Relaxed structures from a DFT study of SiHCl3 adsorbed on TiN(111), with a full layer of O in the places of the next N, and H on one O in three

They can include metastable forms and reference structures, such as a clean host or a free molecule. Learned potentials proposed many of the starting structures, and made any amorphous part.

A slab (Cl3H5N36O24SiTi48), relaxed in r2SCAN+rVV10 with the first 48 atoms held:
117
Lattice="10.3475 0 0 -5.1737 8.9612 0 0 0 31" pbc="T T F"
O 1.725 0 5
O 6.898 0 5
O -0.862 1.494 5
O 4.311 1.494 5
O 1.725 2.987 5
O 6.898 2.987 5
O -0.862 4.481 5
O 4.311 4.481 5
O -3.449 5.974 5
O 1.725 5.974 5
O -0.862 7.468 5
O 4.311 7.468 5
Ti 3.449 0 5.95
Ti 8.623 0 5.95
Ti 0.862 1.494 5.95
Ti 6.036 1.494 5.95
Ti -1.725 2.987 5.95
Ti 3.449 2.987 5.95
Ti 0.862 4.481 5.95
Ti 6.036 4.481 5.95
Ti -1.725 5.974 5.95
Ti 3.449 5.974 5.95
Ti -4.311 7.468 5.95
Ti 0.862 7.468 5.95
N 0 0 7.17
N 5.174 0 7.17
N 2.587 1.494 7.17
N 7.761 1.494 7.17
N 0 2.987 7.17
N 5.174 2.987 7.17
N -2.587 4.481 7.17
N 2.587 4.481 7.17
N 0 5.974 7.17
N 5.174 5.974 7.17
N -2.587 7.468 7.17
N 2.587 7.468 7.17
Ti 1.725 0 8.389
Ti 6.898 0 8.389
Ti -0.862 1.494 8.389
Ti 4.311 1.494 8.389
Ti 1.725 2.987 8.389
Ti 6.898 2.987 8.389
Ti -0.862 4.481 8.389
Ti 4.311 4.481 8.389
Ti -3.449 5.974 8.389
Ti 1.725 5.974 8.389
Ti -0.862 7.468 8.389
Ti 4.311 7.468 8.389
N 0.861 1.497 9.616
N 6.034 1.497 9.616
N -1.721 2.987 9.616
N 3.454 2.987 9.616
N 0.86 4.477 9.613
N 6.034 4.477 9.613
N -1.726 5.978 9.616
N 3.447 5.978 9.616
N -4.307 7.468 9.616
N 0.867 7.468 9.616
N -1.726 8.957 9.614
N 3.447 8.957 9.613
Ti 2.587 1.492 10.838
Ti 7.76 1.492 10.838
Ti 2.587 4.48 10.838
Ti 7.76 4.479 10.838
Ti -0.001 5.973 10.838
Ti 5.173 5.973 10.838
Ti -5.174 8.96 10.838
Ti 0 8.96 10.841
Ti 0.001 2.989 10.855
Ti 5.175 2.989 10.857
Ti -2.586 7.47 10.857
Ti 2.588 7.47 10.857
N -0.858 1.501 12.067
N 4.316 1.501 12.07
N 1.712 2.987 12.068
N 6.885 2.986 12.069
N -0.856 4.469 12.068
N 4.318 4.47 12.069
N -3.445 5.982 12.067
N 1.728 5.983 12.068
N -0.875 7.468 12.071
N 4.299 7.467 12.069
N 1.73 8.95 12.071
N -3.442 8.95 12.069
Ti 0.904 1.424 13.248
Ti 3.37 2.987 13.248
Ti 8.542 2.987 13.248
Ti -1.684 5.906 13.248
Ti 3.49 5.905 13.249
Ti 5.956 7.468 13.249
Ti 3.49 0.072 13.262
Ti 8.663 0.07 13.256
Ti 6.078 1.424 13.254
Ti 0.903 4.552 13.256
Ti 6.076 4.551 13.256
Ti 0.781 7.468 13.254
O 10.346 0 14.267
O 2.585 1.493 14.273
O 7.762 1.49 14.273
O 2.582 4.477 14.267
O 7.761 4.475 14.266
O -0.003 5.969 14.273
O 5.172 5.97 14.279
O -0.002 8.958 14.273
O -0.002 2.984 14.383
O 5.174 2.986 14.382
O -2.591 7.465 14.383
O 2.586 7.462 14.382
H -0.005 2.977 15.345
H 5.16 3.01 15.346
H -2.614 7.434 15.346
H 2.614 7.451 15.346
Cl 3.94 4.47 17.204
Cl 7.069 5.609 17.202
Cl 4.518 7.749 17.201
Si 5.176 5.943 17.858
H 5.177 5.945 19.325

A slab (Cl3H5N36O24SiTi48), relaxed in r2SCAN+rVV10 with the first 48 atoms held:
117
Lattice="10.3475 0 0 -5.1737 8.9612 0 0 0 31" pbc="T T F"
O 1.725 0 5
O 6.898 0 5
O -0.862 1.494 5
O 4.311 1.494 5
O 1.725 2.987 5
O 6.898 2.987 5
O -0.862 4.481 5
O 4.311 4.481 5
O -3.449 5.974 5
O 1.725 5.974 5
O -0.862 7.468 5
O 4.311 7.468 5
Ti 3.449 0 5.95
Ti 8.623 0 5.95
Ti 0.862 1.494 5.95
Ti 6.036 1.494 5.95
Ti -1.725 2.987 5.95
Ti 3.449 2.987 5.95
Ti 0.862 4.481 5.95
Ti 6.036 4.481 5.95
Ti -1.725 5.974 5.95
Ti 3.449 5.974 5.95
Ti -4.311 7.468 5.95
Ti 0.862 7.468 5.95
N 0 0 7.17
N 5.174 0 7.17
N 2.587 1.494 7.17
N 7.761 1.494 7.17
N 0 2.987 7.17
N 5.174 2.987 7.17
N -2.587 4.481 7.17
N 2.587 4.481 7.17
N 0 5.974 7.17
N 5.174 5.974 7.17
N -2.587 7.468 7.17
N 2.587 7.468 7.17
Ti 1.725 0 8.389
Ti 6.898 0 8.389
Ti -0.862 1.494 8.389
Ti 4.311 1.494 8.389
Ti 1.725 2.987 8.389
Ti 6.898 2.987 8.389
Ti -0.862 4.481 8.389
Ti 4.311 4.481 8.389
Ti -3.449 5.974 8.389
Ti 1.725 5.974 8.389
Ti -0.862 7.468 8.389
Ti 4.311 7.468 8.389
N 0.86 1.498 9.616
N 6.034 1.498 9.615
N -1.72 2.988 9.616
N 3.453 2.987 9.616
N 0.861 4.477 9.614
N 6.034 4.477 9.613
N -1.726 5.978 9.616
N 3.448 5.978 9.616
N -4.307 7.469 9.616
N 0.867 7.468 9.616
N -1.727 8.958 9.614
N 3.447 8.958 9.614
Ti 5.174 -0.001 10.836
Ti 2.585 1.493 10.839
Ti 7.76 1.494 10.838
Ti -2.586 4.48 10.839
Ti 2.587 4.479 10.839
Ti -0.001 5.973 10.838
Ti 5.173 5.974 10.839
Ti -5.173 8.96 10.839
Ti 0 2.99 10.858
Ti 5.175 2.99 10.857
Ti -2.586 7.47 10.857
Ti 2.588 7.47 10.855
N -0.857 1.502 12.069
N 4.315 1.502 12.068
N 1.712 2.987 12.072
N 6.886 2.987 12.068
N -0.856 4.469 12.07
N 4.316 4.469 12.069
N -3.445 5.984 12.068
N 1.729 5.982 12.068
N -0.875 7.469 12.068
N 4.3 7.468 12.07
N 1.731 8.949 12.068
N -3.443 8.951 12.071
Ti 6.075 1.425 13.246
Ti 6.073 4.548 13.249
Ti -1.686 5.906 13.247
Ti 3.489 5.905 13.249
Ti 0.781 7.469 13.25
Ti 3.489 0.071 13.258
Ti 8.663 0.072 13.257
Ti 0.903 1.425 13.254
Ti 3.369 2.989 13.256
Ti 8.541 2.989 13.252
Ti 0.901 4.552 13.259
Ti 5.957 7.471 13.254
O 2.586 1.49 14.271
O 7.758 1.488 14.267
O 2.584 4.479 14.272
O 7.753 4.483 14.279
O 0 5.974 14.267
O 5.171 5.972 14.27
O -0.001 8.958 14.27
O 5.17 8.959 14.272
O -0.006 2.986 14.388
O 5.174 2.981 14.383
O -2.584 7.465 14.383
O 2.584 7.465 14.383
H 5.217 2.935 15.345
H -2.521 7.439 15.345
H 2.578 7.461 15.346
H -0.02 2.986 15.351
H 6.014 5.462 16.444
Cl 7.181 2.926 17.199
Cl -1.577 5.863 17.216
Si 6.966 4.939 17.429
Cl 6.271 5.306 19.306

A slab (Cl3H5N36O24SiTi48), relaxed in r2SCAN+rVV10 with the first 48 atoms held:
117
Lattice="10.3475 0 0 -5.1737 8.9612 0 0 0 31" pbc="T T F"
O 1.725 0 5
O 6.898 0 5
O -0.862 1.494 5
O 4.311 1.494 5
O 1.725 2.987 5
O 6.898 2.987 5
O -0.862 4.481 5
O 4.311 4.481 5
O -3.449 5.974 5
O 1.725 5.974 5
O -0.862 7.468 5
O 4.311 7.468 5
Ti 3.449 0 5.95
Ti 8.623 0 5.95
Ti 0.862 1.494 5.95
Ti 6.036 1.494 5.95
Ti -1.725 2.987 5.95
Ti 3.449 2.987 5.95
Ti 0.862 4.481 5.95
Ti 6.036 4.481 5.95
Ti -1.725 5.974 5.95
Ti 3.449 5.974 5.95
Ti -4.311 7.468 5.95
Ti 0.862 7.468 5.95
N 0 0 7.17
N 5.174 0 7.17
N 2.587 1.494 7.17
N 7.761 1.494 7.17
N 0 2.987 7.17
N 5.174 2.987 7.17
N -2.587 4.481 7.17
N 2.587 4.481 7.17
N 0 5.974 7.17
N 5.174 5.974 7.17
N -2.587 7.468 7.17
N 2.587 7.468 7.17
Ti 1.725 0 8.389
Ti 6.898 0 8.389
Ti -0.862 1.494 8.389
Ti 4.311 1.494 8.389
Ti 1.725 2.987 8.389
Ti 6.898 2.987 8.389
Ti -0.862 4.481 8.389
Ti 4.311 4.481 8.389
Ti -3.449 5.974 8.389
Ti 1.725 5.974 8.389
Ti -0.862 7.468 8.389
Ti 4.311 7.468 8.389
N 0.86 1.498 9.616
N 6.034 1.497 9.616
N -1.72 2.988 9.616
N 3.453 2.988 9.616
N 0.86 4.477 9.614
N 6.034 4.477 9.613
N -1.726 5.978 9.616
N 3.447 5.978 9.616
N -4.307 7.468 9.616
N 0.866 7.468 9.616
N -1.727 8.957 9.613
N 3.447 8.957 9.613
Ti 2.586 1.492 10.838
Ti 7.76 1.493 10.838
Ti -2.587 4.48 10.838
Ti 2.586 4.48 10.838
Ti -0.001 5.974 10.84
Ti 5.173 5.974 10.838
Ti -0.001 8.96 10.838
Ti 5.173 8.96 10.838
Ti 0.001 2.989 10.857
Ti 5.175 2.989 10.854
Ti -2.586 7.47 10.857
Ti 2.588 7.47 10.857
N -0.858 1.502 12.067
N 4.316 1.501 12.067
N 1.711 2.988 12.069
N 6.885 2.988 12.068
N -0.856 4.47 12.071
N 4.317 4.47 12.069
N -3.444 5.982 12.068
N 1.729 5.982 12.07
N -0.875 7.468 12.071
N 4.298 7.468 12.069
N 1.73 8.95 12.069
N -3.442 8.95 12.069
Ti 0.902 1.425 13.248
Ti 6.077 1.424 13.247
Ti 3.368 2.988 13.248
Ti 8.542 2.989 13.25
Ti 5.956 7.47 13.248
Ti 3.491 0.07 13.259
Ti 8.664 0.07 13.255
Ti 0.903 4.552 13.261
Ti 6.077 4.552 13.256
Ti -1.684 5.906 13.253
Ti 3.489 5.905 13.251
Ti 0.782 7.469 13.253
O 5.173 -0.001 14.273
O 2.588 1.492 14.268
O 7.757 1.493 14.266
O 2.585 4.476 14.273
O 7.756 4.478 14.273
O -0.002 5.971 14.273
O 5.172 5.968 14.268
O 5.171 8.959 14.279
O -0.004 2.982 14.381
O 5.172 2.984 14.383
O -2.59 7.467 14.383
O 2.588 7.465 14.383
H 0.003 2.946 15.345
H 5.169 2.978 15.345
H -2.625 7.468 15.346
H 2.605 7.486 15.346
Cl 8.415 0.35 17.22
Cl 1.193 1.504 17.217
Cl 5.803 7.185 17.22
Si 10.31 0.027 17.875
H 10.31 0.029 19.342

A slab (Cl3H5N36O24SiTi48), relaxed in r2SCAN+rVV10 with the first 48 atoms held:
117
Lattice="10.3475 0 0 -5.1737 8.9612 0 0 0 31" pbc="T T F"
O 1.725 0 5
O 6.898 0 5
O -0.862 1.494 5
O 4.311 1.494 5
O 1.725 2.987 5
O 6.898 2.987 5
O -0.862 4.481 5
O 4.311 4.481 5
O -3.449 5.974 5
O 1.725 5.974 5
O -0.862 7.468 5
O 4.311 7.468 5
Ti 3.449 0 5.95
Ti 8.623 0 5.95
Ti 0.862 1.494 5.95
Ti 6.036 1.494 5.95
Ti -1.725 2.987 5.95
Ti 3.449 2.987 5.95
Ti 0.862 4.481 5.95
Ti 6.036 4.481 5.95
Ti -1.725 5.974 5.95
Ti 3.449 5.974 5.95
Ti -4.311 7.468 5.95
Ti 0.862 7.468 5.95
N 0 0 7.17
N 5.174 0 7.17
N 2.587 1.494 7.17
N 7.761 1.494 7.17
N 0 2.987 7.17
N 5.174 2.987 7.17
N -2.587 4.481 7.17
N 2.587 4.481 7.17
N 0 5.974 7.17
N 5.174 5.974 7.17
N -2.587 7.468 7.17
N 2.587 7.468 7.17
Ti 1.725 0 8.389
Ti 6.898 0 8.389
Ti -0.862 1.494 8.389
Ti 4.311 1.494 8.389
Ti 1.725 2.987 8.389
Ti 6.898 2.987 8.389
Ti -0.862 4.481 8.389
Ti 4.311 4.481 8.389
Ti -3.449 5.974 8.389
Ti 1.725 5.974 8.389
Ti -0.862 7.468 8.389
Ti 4.311 7.468 8.389
N 0.861 1.497 9.616
N 6.035 1.497 9.616
N -1.72 2.988 9.615
N 3.453 2.988 9.616
N 0.86 4.477 9.614
N 6.034 4.477 9.613
N -1.726 5.979 9.616
N 3.447 5.978 9.616
N -4.307 7.468 9.616
N 0.867 7.469 9.616
N -1.726 8.958 9.614
N 3.447 8.957 9.614
Ti 0 -0.001 10.838
Ti 5.173 -0.001 10.839
Ti 2.586 1.493 10.839
Ti 7.762 1.493 10.838
Ti 2.586 4.48 10.839
Ti 7.76 4.48 10.836
Ti 0 5.975 10.838
Ti 5.172 5.974 10.837
Ti 0.002 2.989 10.857
Ti 5.175 2.989 10.856
Ti -2.586 7.47 10.857
Ti 2.589 7.47 10.858
N -0.858 1.502 12.068
N 4.316 1.501 12.069
N 1.712 2.988 12.069
N 6.885 2.987 12.068
N -0.856 4.47 12.069
N 4.317 4.47 12.07
N -3.444 5.981 12.066
N 1.73 5.983 12.07
N -0.874 7.468 12.071
N 4.298 7.467 12.069
N 1.731 8.95 12.07
N -3.442 8.951 12.069
Ti 0.901 1.425 13.245
Ti 8.542 2.988 13.248
Ti 5.958 7.466 13.245
Ti 3.49 0.068 13.261
Ti 8.664 0.069 13.256
Ti 6.076 1.423 13.25
Ti 3.367 2.986 13.252
Ti 0.904 4.55 13.257
Ti 6.077 4.551 13.256
Ti -1.684 5.905 13.251
Ti 3.489 5.905 13.253
Ti 0.783 7.467 13.256
O 2.585 1.489 14.275
O 7.756 1.493 14.264
O 2.585 4.477 14.272
O 7.758 4.478 14.271
O -0.002 5.969 14.271
O 5.172 5.969 14.267
O -5.17 8.955 14.28
O 0 8.96 14.272
O -0.006 2.985 14.386
O 5.172 2.984 14.384
O -2.588 7.462 14.376
O 2.59 7.468 14.387
H -0.033 3.004 15.348
H 5.171 2.982 15.346
H -2.646 7.429 15.34
H 2.609 7.485 15.351
H 1.316 1.098 16.452
Cl 8.894 0.622 17.197
Cl 6.137 7.29 17.229
Si 0.544 0.317 17.422
Cl 1.069 0.9 19.3

A slab (Cl3H5N36O24SiTi48), relaxed in rev-vdW-DF2 with the first 48 atoms held:
117
Lattice="10.362 0 0 -5.181 8.9737 0 0 0 31.0434" pbc="T T F"
O 1.727 0 5.007
O 6.908 0 5.007
O -0.863 1.496 5.007
O 4.317 1.496 5.007
O 1.727 2.991 5.007
O 6.908 2.991 5.007
O -0.863 4.487 5.007
O 4.317 4.487 5.007
O -3.454 5.982 5.007
O 1.727 5.982 5.007
O -0.863 7.479 5.007
O 4.317 7.479 5.007
Ti 3.454 0 5.958
Ti 8.635 0 5.958
Ti 0.863 1.496 5.958
Ti 6.045 1.496 5.958
Ti -1.727 2.991 5.958
Ti 3.454 2.991 5.958
Ti 0.863 4.487 5.958
Ti 6.045 4.487 5.958
Ti -1.727 5.982 5.958
Ti 3.454 5.982 5.958
Ti -4.317 7.479 5.958
Ti 0.863 7.479 5.958
N 0 0 7.18
N 5.181 0 7.18
N 2.591 1.496 7.18
N 7.772 1.496 7.18
N 0 2.991 7.18
N 5.181 2.991 7.18
N -2.591 4.487 7.18
N 2.591 4.487 7.18
N 0 5.982 7.18
N 5.181 5.982 7.18
N -2.591 7.479 7.18
N 2.591 7.479 7.18
Ti 1.727 0 8.401
Ti 6.908 0 8.401
Ti -0.863 1.496 8.401
Ti 4.317 1.496 8.401
Ti 1.727 2.991 8.401
Ti 6.908 2.991 8.401
Ti -0.863 4.487 8.401
Ti 4.317 4.487 8.401
Ti -3.454 5.982 8.401
Ti 1.727 5.982 8.401
Ti -0.863 7.479 8.401
Ti 4.317 7.479 8.401
N 0.862 1.5 9.629
N 6.043 1.5 9.629
N -1.723 2.992 9.629
N 3.458 2.992 9.629
N 0.861 4.484 9.627
N 6.042 4.483 9.627
N -1.729 5.987 9.629
N 3.452 5.987 9.629
N -4.313 7.479 9.629
N 0.868 7.479 9.629
N -1.729 8.97 9.628
N 3.452 8.97 9.627
Ti 0 0 10.852
Ti 5.181 0 10.855
Ti 2.591 1.496 10.853
Ti 7.771 1.495 10.853
Ti 0.001 2.994 10.87
Ti 5.182 2.993 10.872
Ti -2.59 4.486 10.852
Ti 2.591 4.487 10.852
Ti -0.001 5.983 10.853
Ti 5.18 5.982 10.852
Ti -2.589 7.481 10.872
Ti 2.591 7.48 10.872
N -0.858 1.504 12.082
N 4.323 1.504 12.084
N 1.714 2.992 12.083
N 6.895 2.99 12.084
N -0.857 4.476 12.083
N 4.324 4.476 12.082
N -3.449 5.991 12.081
N 1.731 5.992 12.083
N -0.876 7.479 12.086
N 4.305 7.478 12.082
N -3.446 8.964 12.084
N 1.733 8.963 12.086
Ti 3.494 0.071 13.278
Ti 8.675 0.07 13.272
Ti 0.904 1.426 13.267
Ti 6.086 1.427 13.272
Ti 3.376 2.992 13.265
Ti 8.554 2.992 13.267
Ti 0.905 4.558 13.273
Ti 6.085 4.557 13.271
Ti -1.687 5.915 13.265
Ti 3.494 5.914 13.265
Ti 0.783 7.478 13.272
Ti 5.965 7.478 13.265
O 2.588 1.496 14.3
O 7.773 1.493 14.3
O 2.587 4.485 14.295
O 7.77 4.483 14.295
O -0.003 5.978 14.3
O 5.18 5.98 14.304
O -0.002 8.971 14.3
O 5.18 8.973 14.295
O -0.002 2.989 14.409
O 5.181 2.991 14.406
O -2.595 7.476 14.406
O 2.59 7.473 14.406
H -0.004 2.984 15.381
H 5.165 3.018 15.38
H -2.618 7.444 15.38
H 2.622 7.465 15.38
Cl 3.992 4.446 17.299
Cl -3.263 5.709 17.298
Cl 4.452 7.767 17.299
Si 5.181 5.974 17.96
H 5.182 5.974 19.436

A slab (Cl3H5N36O24SiTi48), relaxed in vdW-DF2 with the first 48 atoms held:
117
Lattice="10.6041 0 0 -5.3021 9.1834 0 0 0 31.7688" pbc="T T F"
O 1.768 0 5.124
O 7.069 0 5.124
O -0.883 1.531 5.124
O 4.418 1.531 5.124
O 1.768 3.061 5.124
O 7.069 3.061 5.124
O -0.883 4.592 5.124
O 4.418 4.592 5.124
O -3.535 6.122 5.124
O 1.768 6.122 5.124
O -0.883 7.653 5.124
O 4.418 7.653 5.124
Ti 3.534 0 6.098
Ti 8.837 0 6.098
Ti 0.883 1.531 6.098
Ti 6.186 1.531 6.098
Ti -1.768 3.061 6.098
Ti 3.534 3.061 6.098
Ti 0.883 4.592 6.098
Ti 6.186 4.592 6.098
Ti -1.768 6.122 6.098
Ti 3.534 6.122 6.098
Ti -4.418 7.653 6.098
Ti 0.883 7.653 6.098
N 0 0 7.348
N 5.302 0 7.348
N 2.651 1.531 7.348
N 7.953 1.531 7.348
N 0 3.061 7.348
N 5.302 3.061 7.348
N -2.651 4.592 7.348
N 2.651 4.592 7.348
N 0 6.122 7.348
N 5.302 6.122 7.348
N -2.651 7.653 7.348
N 2.651 7.653 7.348
Ti 1.768 0 8.597
Ti 7.069 0 8.597
Ti -0.883 1.531 8.597
Ti 4.418 1.531 8.597
Ti 1.768 3.061 8.597
Ti 7.069 3.061 8.597
Ti -0.883 4.592 8.597
Ti 4.418 4.592 8.597
Ti -3.535 6.122 8.597
Ti 1.768 6.122 8.597
Ti -0.883 7.653 8.597
Ti 4.418 7.653 8.597
N 0.882 1.535 9.852
N 6.184 1.535 9.853
N -1.762 3.062 9.852
N 3.54 3.062 9.852
N 0.881 4.588 9.851
N 6.183 4.587 9.85
N -1.769 6.127 9.852
N 3.533 6.127 9.852
N -4.413 7.654 9.852
N 0.888 7.654 9.853
N -1.769 9.179 9.851
N 3.532 9.179 9.851
Ti 5.302 -0.001 11.1
Ti 2.65 1.53 11.097
Ti 7.952 1.53 11.097
Ti 0.002 3.064 11.13
Ti 5.304 3.064 11.132
Ti -2.651 4.591 11.097
Ti 2.651 4.591 11.097
Ti -0.001 6.122 11.097
Ti 5.301 6.122 11.097
Ti -2.649 7.656 11.132
Ti 2.653 7.656 11.132
Ti -5.302 9.182 11.097
N -0.879 1.538 12.364
N 4.423 1.537 12.366
N 1.756 3.062 12.365
N 7.059 3.06 12.365
N -0.878 4.582 12.365
N 4.424 4.583 12.364
N -3.531 6.129 12.363
N 1.77 6.13 12.364
N -0.894 7.654 12.367
N 4.408 7.653 12.364
N -3.528 9.175 12.366
N 1.772 9.174 12.367
Ti 3.582 0.083 13.591
Ti 8.883 0.081 13.585
Ti 0.931 1.45 13.579
Ti 6.234 1.451 13.584
Ti 3.444 3.062 13.577
Ti 8.743 3.063 13.579
Ti 0.932 4.675 13.587
Ti 6.233 4.674 13.584
Ti -1.72 6.044 13.577
Ti 3.582 6.043 13.577
Ti 0.791 7.654 13.584
Ti 6.094 7.654 13.577
O 10.603 -0.001 14.604
O 2.65 1.531 14.609
O 7.955 1.528 14.609
O 2.648 4.59 14.604
O 7.952 4.589 14.604
O -0.003 6.118 14.609
O 5.302 6.12 14.612
O -0.002 9.182 14.61
O -0.001 3.059 14.723
O 5.302 3.061 14.719
O 2.65 7.649 14.72
O -2.654 7.651 14.72
H -0.004 3.054 15.693
H 5.288 3.082 15.691
H -2.672 7.624 15.691
H 2.676 7.641 15.691
Cl 4.122 4.542 17.671
Cl -3.355 5.85 17.665
Cl 4.554 7.904 17.666
Si 5.309 6.099 18.332
H 5.311 6.101 19.795
